Relaxed structures from a DFT study of a regular Al-O bond near the interface of Al2O3 on As-terminated In0.5Ga0.5As(001)

They can include metastable forms and reference structures, such as a clean host or a free molecule. Learned potentials proposed many of the starting structures, and made any amorphous part.

A reaction's end (Al58As56Ga24H6In24O82), relaxed in HSE06:
250
Lattice="11.849 0 0 0 11.7451 0 -0.5169 -0.4714 31.2563" pbc="T T T"
As 0.935 0.732 0.224
As 7.971 2.093 0.218
As 4.168 4.719 0.2
As 8.117 7.734 0.271
As 10.648 4.819 0.397
H 5.267 5.749 0.41
As 0.655 6.485 0.494
As 3.474 9.34 0.639
As 9.597 9.681 0.649
In 11.807 2.748 1.562
In 5.797 8.719 1.558
Ga 2.661 11.464 1.601
Ga 8.529 0.001 1.733
In 5.727 2.93 1.665
Ga 2.626 5.71 1.885
Ga 9.006 5.918 1.86
In 11.69 8.593 1.883
As 4.12 1.296 3.007
As 10.09 1.376 3.104
As 7.382 4.395 3.107
As 4.19 7.182 3.172
As 7.256 10.169 3.204
As 1.418 4.11 3.288
As 1.394 10.119 3.291
As 10.139 7.268 3.512
Ga 8.688 2.812 4.575
In 5.656 11.648 4.639
Ga 2.846 2.709 4.668
In 5.71 5.701 4.681
Ga 2.805 8.623 4.668
In 11.586 11.598 4.658
In 11.718 5.627 4.773
Ga 8.649 8.735 4.764
As 1.415 1.273 6.118
As 7.318 1.343 6.08
As 4.127 10.133 6.139
As 4.171 4.186 6.158
As 10.026 4.209 6.157
As 1.448 7.167 6.164
As 7.278 7.205 6.156
As 10.043 10.162 6.198
Ga 8.666 -0.111 7.599
In 11.669 2.749 7.593
In 5.758 2.752 7.642
Ga 2.788 5.677 7.597
Ga 8.666 5.726 7.599
In 11.661 8.635 7.611
In 5.711 8.676 7.64
Ga 2.753 11.563 7.62
As 4.139 1.28 9.093
As 10.061 1.304 9.07
As 1.396 4.24 9.063
As 7.318 4.263 9.1
As 4.128 7.148 9.066
As 10.039 7.179 9.079
As 1.395 10.102 9.1
As 7.324 10.155 9.08
Ga 2.764 2.772 10.525
Ga 8.711 2.783 10.522
In 11.61 5.671 10.535
Ga 2.757 8.587 10.535
Ga 8.683 8.679 10.55
In 5.748 -0.157 10.59
In 5.688 5.704 10.577
In 11.641 11.579 10.555
As 1.368 1.354 11.995
As 7.357 1.36 12.025
As 10.063 4.18 12.043
As 1.347 7.131 11.996
As 7.291 7.196 12.002
As 4.175 10.027 11.972
As 10.063 10.13 12.049
As 4.118 4.197 12.054
Ga 2.79 -0.187 13.292
Ga 8.633 5.671 13.403
Ga 8.743 -0.068 13.504
Ga 2.652 5.622 13.467
In -0.207 8.61 13.499
In -0.197 2.756 13.599
In 5.784 2.796 13.554
In 5.748 8.631 13.57
As 4.15 1.191 14.795
As 1.413 10.211 14.787
As 3.988 7.115 14.878
As 9.957 7.095 14.868
As 7.383 10.224 14.93
As 1.36 4.211 15.135
As 7.297 4.37 15.056
As 10.089 1.324 15.155
Ga 2.839 8.831 16.246
Ga 8.781 8.731 16.319
In 5.614 -0.239 16.424
Ga 2.762 2.472 16.377
Ga 8.684 2.919 16.532
In 5.46 5.703 16.483
In 11.47 5.711 16.492
In -0.079 -0.228 16.554
As 0.724 7.934 17.446
As 6.575 7.872 17.604
As 4.5 3.546 17.723
H 8.402 0.317 17.805
As 2.116 0.528 17.762
As 7.284 1.343 17.834
As 4.637 9.533 17.865
As 10.656 9.47 17.854
As 9.882 4.507 18.25
H 1.069 7.691 18.905
H 6.395 4.667 19.005
Al 2.928 3.956 19.422
H 10.467 7.402 19.446
O 6.655 5.314 19.678
O 9.61 -0.239 19.769
O 1.322 4.67 19.753
O -0.027 1.958 19.942
Al -0.243 3.742 19.869
Al 1.556 1.065 20.047
Al 6.547 8.054 20.038
Al 8.517 5.843 20.056
O 9.845 7.231 20.166
O 6.891 9.745 20.201
O 4.537 0.38 20.324
Al 7.455 1.761 20.285
Al 10.395 1.06 20.53
O 9.132 2.338 20.546
O 2.722 2.48 20.537
O 3.716 5.135 20.564
Al 8.358 10.689 20.576
O 6.044 2.768 20.742
Al 4.44 1.983 20.79
Al 5.657 10.937 20.767
Al 5.348 5.75 20.894
O 5.099 7.521 20.937
Al 2.045 5.826 21.05
O 7.179 0.197 21.09
O 7.593 7.084 21.076
O 1.205 -0.094 21.288
O 2.533 7.501 21.406
O 11.128 3.848 21.612
O 8.699 4.933 21.584
O 0.331 6.405 21.671
Al 10.048 8.193 21.681
O 9.204 9.793 21.846
O -0.192 8.957 21.879
Al 9.303 3.354 22.032
Al 3.951 8.402 22.037
O 4.734 10.066 22.061
O 10.528 0.75 22.299
O 6.126 5.157 22.392
Al 1.088 7.846 22.442
Al 0.756 10.434 22.389
O 4.338 2.674 22.507
Al 6.145 3.367 22.467
O 1.927 4.774 22.528
O 7.76 2.559 22.632
Al 0.124 4.992 22.66
Al 7.842 6.124 22.68
Al 2.693 3.263 22.872
O 9.423 7.162 22.983
O 2.066 9.392 23.005
Al 9.777 10.772 23.231
Al 11.385 1.884 23.364
O 1.233 2.43 23.373
Al 4.795 10.992 23.632
O 5.886 0.766 23.739
O 10.065 3.035 23.69
O 4.088 7.743 23.719
O -0.377 10.739 23.824
O 8.49 -0.02 23.974
Al 7.495 1.44 23.969
O 7.102 7.182 24.132
O 1.221 7.36 24.149
O 3.544 0.527 24.154
O 6.076 3.19 24.298
O 8.281 4.969 24.314
Al 4.641 1.96 24.446
O 11.436 5.188 24.352
O 6.146 10.039 24.399
O 9.097 9.423 24.512
Al 8.853 7.682 24.578
Al 2.611 8.577 24.608
O 3.226 3.338 24.658
Al 5.428 7.244 24.746
Al 9.885 4.375 24.878
O 3.784 9.983 24.892
Al 6.688 4.671 25.04
Al 7.75 10.422 24.963
O -0.081 1.43 25.057
O 5.137 5.542 25.249
Al 1.497 2.401 25.262
Al -0.12 -0.274 25.411
Al 0.809 6.1 25.351
Al 3.037 -0.28 25.706
O 7.921 1.674 25.752
Al 3.636 4.666 25.823
O 1.37 10.753 25.946
O 2.475 5.919 25.952
O 9.587 6.98 25.96
Al 5.352 9.869 26.023
O 2.461 1.319 26.305
O 4.955 1.986 26.26
O 0.982 3.701 26.278
O 5.354 8.108 26.308
O 9.838 3.5 26.419
O 2.255 8.455 26.356
O 10.315 0.028 26.477
Al 9.56 1.692 26.547
O 7.149 10.254 26.603
Al 6.584 2.36 26.709
O 6.829 4.124 26.7
O 0.307 6.724 26.941
O 4.444 11.138 26.893
Al 10.586 7.565 27.255
O 11.16 9.259 27.285
Al 1.149 9.566 27.364
Al 3.524 2.062 27.54
O 3.54 3.88 27.452
Al 2.156 6.995 27.498
Al 1.119 3.671 28.007
Al 5.223 7.627 28.037
Al 10.642 10.839 27.994
O 9.406 1.943 28.322
Al 9.702 3.725 28.265
Al 6.773 4.859 28.304
O 3.85 6.537 28.251
Al 7.715 10.028 28.272
O 6.926 2.038 28.378
O 6.605 6.592 28.414
O 8.422 8.474 28.393
O 0.484 11.146 28.375
O 1.88 2.15 28.637
O 11.357 4.117 28.681
O 8.473 4.92 28.739
O 1.7 5.301 28.719
O 1.789 8.461 28.682
O 9.072 11.125 28.732
Al 4.775 11.245 28.652
O 10.341 6.765 28.841
O 4.726 9.166 28.776
O 4.479 1.358 28.901
Al 3.644 4.901 28.979
O 6.568 11.189 29.007
Al 8.443 6.862 29.099
Al 8.028 0.831 29.17
O 5.457 4.112 29.199
O 3.004 11.053 29.195
Al -0.082 5.746 29.336
Al 1.575 0.472 29.357
Al 3.088 9.288 29.589
Al 5.714 2.372 29.667
H 9.498 9.417 30.477
